Relaxed structures: Cmcm InVO4(010) on P-3m1 La2O3(0001)

2 cells of InVO4(010) on 6 of La2O3(0001), with [001] along [1-100]; the film is strained by +2.7% and +2.4% in the plane and −2.5% along its normal. The learned potential PET-MAD placed the film on the substrate, for up to three pairs of terminations. DFT then relaxed up to 6 Å on each side of the interface, with the rest of the substrate held and the rest of the film rigid, and the same atoms of each slab alone.

The interface (20 In, 36 La, 134 O and 20 V atoms), relaxed in r2SCAN+rVV10:
210
Lattice="0 6.7967 0 -11.7723 0 0 0 0 51.2" pbc="T T F"
O -7.849 2.262 6.741
O -3.925 2.262 6.741
O -0.001 2.262 6.741
O -9.812 5.66 6.741
O -5.888 5.66 6.741
O -1.963 5.66 6.741
La -9.813 1.127 7.369
La -5.889 1.127 7.369
La -1.965 1.127 7.369
La -7.851 4.525 7.369
La -3.927 4.525 7.369
La -0.003 4.525 7.369
O -11.77 0.007 8.904
O -7.846 0.007 8.904
O -3.922 0.007 8.904
O -9.808 3.405 8.904
O -5.883 3.405 8.904
O -1.959 3.405 8.904
La -7.851 2.263 10.398
La -3.927 2.263 10.398
La -0.003 2.263 10.398
La -9.813 5.662 10.398
La -5.889 5.662 10.398
La -1.965 5.662 10.398
O -9.808 1.134 11.072
O -5.884 1.134 11.072
O -1.96 1.134 11.072
O -11.77 4.532 11.072
O -7.846 4.532 11.072
O -3.922 4.532 11.072
O -7.848 2.266 12.837
O -3.924 2.266 12.837
O 0 2.266 12.837
O -9.81 5.664 12.837
O -5.886 5.664 12.837
O -1.962 5.664 12.837
La -9.81 1.133 13.496
La -5.886 1.133 13.496
La -1.962 1.133 13.496
La -7.848 4.531 13.496
La -3.924 4.531 13.496
La 0 4.531 13.496
O -7.848 0 14.986
O -3.924 0 14.986
O 0 0 14.986
O -9.81 3.398 14.986
O -5.886 3.398 14.986
O -1.962 3.398 14.986
La -7.848 2.266 16.477
La -3.924 2.266 16.477
La 0 2.266 16.477
La -9.81 5.664 16.477
La -5.886 5.664 16.477
La -1.962 5.664 16.477
O -9.81 1.133 17.135
O -5.886 1.133 17.135
O -1.962 1.133 17.135
O -7.848 4.531 17.135
O -3.924 4.531 17.135
O 0 4.531 17.135
O -3.95 2.239 18.923
O -11.748 2.283 18.917
O -5.94 5.728 18.912
O -7.849 2.211 18.953
O -1.886 5.694 18.978
O -9.827 5.61 19.064
La -3.941 4.555 19.537
La -5.884 1.15 19.57
La -1.946 1.172 19.645
La -0.019 4.498 19.578
La -9.843 1.129 19.689
La -7.788 4.476 19.682
O -3.716 6.647 21.077
O -2.433 3.326 21.216
O -5.634 3.952 21.163
O -0.039 0.587 21.354
O -9.442 2.726 21.501
O -8.067 6.048 21.465
O -6.18 1.346 21.996
O -0.014 4.491 21.956
La -4.145 2.349 22.542
La -2.125 5.497 22.509
La -5.712 5.89 22.527
La -9.956 5.665 22.704
La -11.549 2.344 23.004
La -7.966 2.27 23.238
O -3.888 4.27 23.816
O -3.912 0.452 23.885
O -9.812 0.858 23.987
O -9.834 3.794 24.087
O -0.896 0.056 24.189
O -6.943 4.396 24.212
O -6.975 0.242 24.447
O -1.038 4.219 24.501
V -6.958 5.647 25.36
V -0.948 5.643 25.367
In -3.958 0.583 25.934
In -3.901 4.042 25.909
O -5.364 2.334 26.049
In -9.82 0.611 26.067
O -11.302 2.245 26.117
O -8.354 2.285 26.106
O -2.549 2.3 26.102
In -9.864 3.934 26.132
O -5.395 5.647 26.117
O -8.471 5.645 26.199
O -11.184 5.7 26.176
O -2.493 5.747 26.159
V -6.831 2.296 27.046
V -1.053 2.296 27.052
O -6.84 0.928 27.99
O -1.044 0.937 28.004
O -6.871 3.66 27.993
O -1.008 3.67 27.988
O -3.97 0.291 28.075
O -3.94 4.32 28.07
O -9.825 0.314 28.162
O -9.84 4.253 28.204
V -3.948 5.701 28.998
V -9.834 5.697 29.051
O -11.36 5.7 29.933
O -8.307 5.702 29.933
O -5.474 5.7 29.933
O -2.421 5.702 29.933
In -6.89 0.604 30.101
In -1.004 0.604 30.101
In -6.891 4.002 30.1
In -1.004 4.002 30.1
O -11.359 2.303 30.264
O -8.306 2.303 30.272
O -5.473 2.303 30.264
O -2.42 2.303 30.272
V -9.835 2.303 31.182
V -3.948 2.303 31.182
O -9.835 0.921 32.122
O -3.949 0.921 32.122
O -9.835 3.686 32.122
O -3.949 3.686 32.122
O -6.891 0.287 32.197
O -1.005 0.287 32.197
O -6.891 4.319 32.196
O -1.004 4.319 32.196
V -6.891 5.701 33.136
V -1.004 5.701 33.136
O -11.25 5.702 34.05
O -5.364 5.702 34.05
O -8.417 5.7 34.051
O -2.531 5.7 34.051
In -9.833 0.604 34.218
In -3.947 0.604 34.218
In -9.834 4.002 34.217
In -3.947 4.002 34.217
O -11.249 2.303 34.389
O -8.416 2.303 34.381
O -5.363 2.303 34.389
O -2.53 2.303 34.381
V -6.891 2.303 35.299
V -1.005 2.303 35.299
O -6.892 0.921 36.239
O -1.006 0.921 36.239
O -6.892 3.686 36.239
O -1.006 3.686 36.239
O -9.834 0.287 36.314
O -3.948 0.287 36.314
O -9.834 4.319 36.313
O -3.947 4.319 36.313
V -9.834 5.701 37.253
V -3.948 5.701 37.253
O -11.36 5.7 38.168
O -8.307 5.702 38.167
O -5.474 5.7 38.168
O -2.421 5.702 38.167
In -6.89 0.604 38.335
In -1.004 0.604 38.335
In -6.891 4.002 38.335
In -1.004 4.002 38.335
O -11.359 2.303 38.498
O -8.306 2.303 38.506
O -5.473 2.303 38.498
O -2.42 2.303 38.506
V -9.834 2.303 39.381
V -3.948 2.303 39.381
O -9.836 0.9 40.268
O -3.95 0.9 40.268
O -9.836 3.707 40.268
O -3.95 3.707 40.268
O -6.895 0.245 40.481
O -1.009 0.245 40.481
O -6.894 4.367 40.478
O -1.008 4.367 40.478
V -6.897 5.703 41.464
V -1.011 5.703 41.464
O -11.194 5.699 42.346
O -8.487 5.698 42.343
O -5.307 5.699 42.346
O -2.601 5.698 42.343
In -9.841 0.644 42.361
In -3.955 0.644 42.361
In -9.843 3.961 42.36
In -3.957 3.961 42.36
O -11.163 2.302 42.612
O -8.521 2.304 42.62
O -5.277 2.302 42.612
O -2.635 2.304 42.62
V -6.897 2.284 43.558
V -1.011 2.284 43.558
O -6.897 0.915 44.411
O -1.011 0.915 44.411
O -6.894 3.599 44.489
O -1.008 3.599 44.489

The strained slab of Cmcm InVO4(010) alone (20 In, 80 O and 20 V atoms), relaxed in r2SCAN+rVV10:
120
Lattice="0 6.7967 0 -11.7723 0 0 0 0 34.56" pbc="T T F"
O -6.903 5.557 6.831
O -1.019 6.615 6.939
O -1.02 4.052 7.718
V -1.017 5.609 8.181
V -6.902 6.076 8.33
O -6.902 0.953 8.378
O -8.518 5.657 9.098
O -5.285 5.656 9.096
O -11.161 5.798 9.09
O -2.642 5.8 9.095
In -9.808 0.609 9.369
In -3.996 0.61 9.37
O -11.239 2.286 9.354
O -2.565 2.286 9.355
In -9.94 4.07 9.363
In -3.864 4.07 9.363
O -8.611 2.396 9.451
O -5.194 2.396 9.451
V -6.902 2.214 10.161
V -1.016 2.328 10.249
O -6.902 0.918 11.211
O -1.016 0.992 11.244
O -6.902 3.538 11.193
O -1.016 3.683 11.226
O -9.841 0.322 11.442
O -3.963 0.323 11.443
O -9.868 4.312 11.438
O -3.933 4.312 11.438
V -9.846 5.713 12.326
V -3.955 5.713 12.326
O -11.37 5.703 13.192
O -8.316 5.705 13.191
O -5.484 5.703 13.192
O -2.43 5.705 13.191
In -6.899 0.607 13.36
In -1.013 0.607 13.36
In -6.9 4.005 13.359
In -1.014 4.005 13.359
O -11.368 2.305 13.522
O -8.316 2.306 13.531
O -5.482 2.305 13.522
O -2.43 2.306 13.531
V -9.844 2.306 14.441
V -3.958 2.306 14.441
O -9.845 0.923 15.381
O -3.959 0.923 15.381
O -9.845 3.689 15.38
O -3.959 3.689 15.38
O -6.901 0.29 15.456
O -1.015 0.29 15.456
O -6.9 4.322 15.455
O -1.014 4.322 15.455
V -6.9 5.704 16.395
V -1.014 5.704 16.395
O -11.26 5.705 17.308
O -8.427 5.703 17.309
O -5.373 5.705 17.308
O -2.541 5.703 17.309
In -9.842 0.607 17.477
In -3.956 0.607 17.477
In -9.843 4.005 17.476
In -3.957 4.005 17.476
O -11.259 2.306 17.648
O -8.425 2.305 17.639
O -5.373 2.306 17.648
O -2.539 2.305 17.639
V -6.901 2.306 18.558
V -1.015 2.306 18.558
O -6.902 0.923 19.498
O -1.016 0.923 19.498
O -6.902 3.689 19.498
O -1.016 3.689 19.498
O -9.844 0.29 19.573
O -3.958 0.29 19.573
O -9.843 4.322 19.572
O -3.957 4.322 19.572
V -9.843 5.704 20.512
V -3.957 5.704 20.512
O -11.37 5.703 21.427
O -8.316 5.705 21.426
O -5.484 5.703 21.427
O -2.43 5.705 21.426
In -6.899 0.607 21.594
In -1.013 0.607 21.594
In -6.9 4.005 21.593
In -1.014 4.005 21.593
O -11.368 2.305 21.757
O -8.316 2.306 21.765
O -5.482 2.305 21.757
O -2.43 2.306 21.765
V -9.844 2.306 22.639
V -3.958 2.306 22.639
O -9.846 0.902 23.527
O -3.96 0.902 23.527
O -9.846 3.71 23.527
O -3.96 3.71 23.527
O -6.905 0.248 23.74
O -1.019 0.248 23.74
O -6.904 4.37 23.737
O -1.018 4.37 23.737
V -6.907 5.705 24.723
V -1.02 5.705 24.723
In -9.85 0.646 25.619
In -3.964 0.646 25.619
In -9.853 3.964 25.619
In -3.967 3.964 25.619
O -11.203 5.702 25.605
O -8.497 5.701 25.602
O -5.317 5.702 25.605
O -2.611 5.701 25.602
O -11.173 2.305 25.871
O -8.531 2.307 25.878
O -5.287 2.305 25.871
O -2.645 2.307 25.878
V -6.907 2.287 26.817
V -1.02 2.287 26.817
O -6.907 0.918 27.67
O -1.02 0.918 27.67
O -6.904 3.602 27.748
O -1.017 3.602 27.748
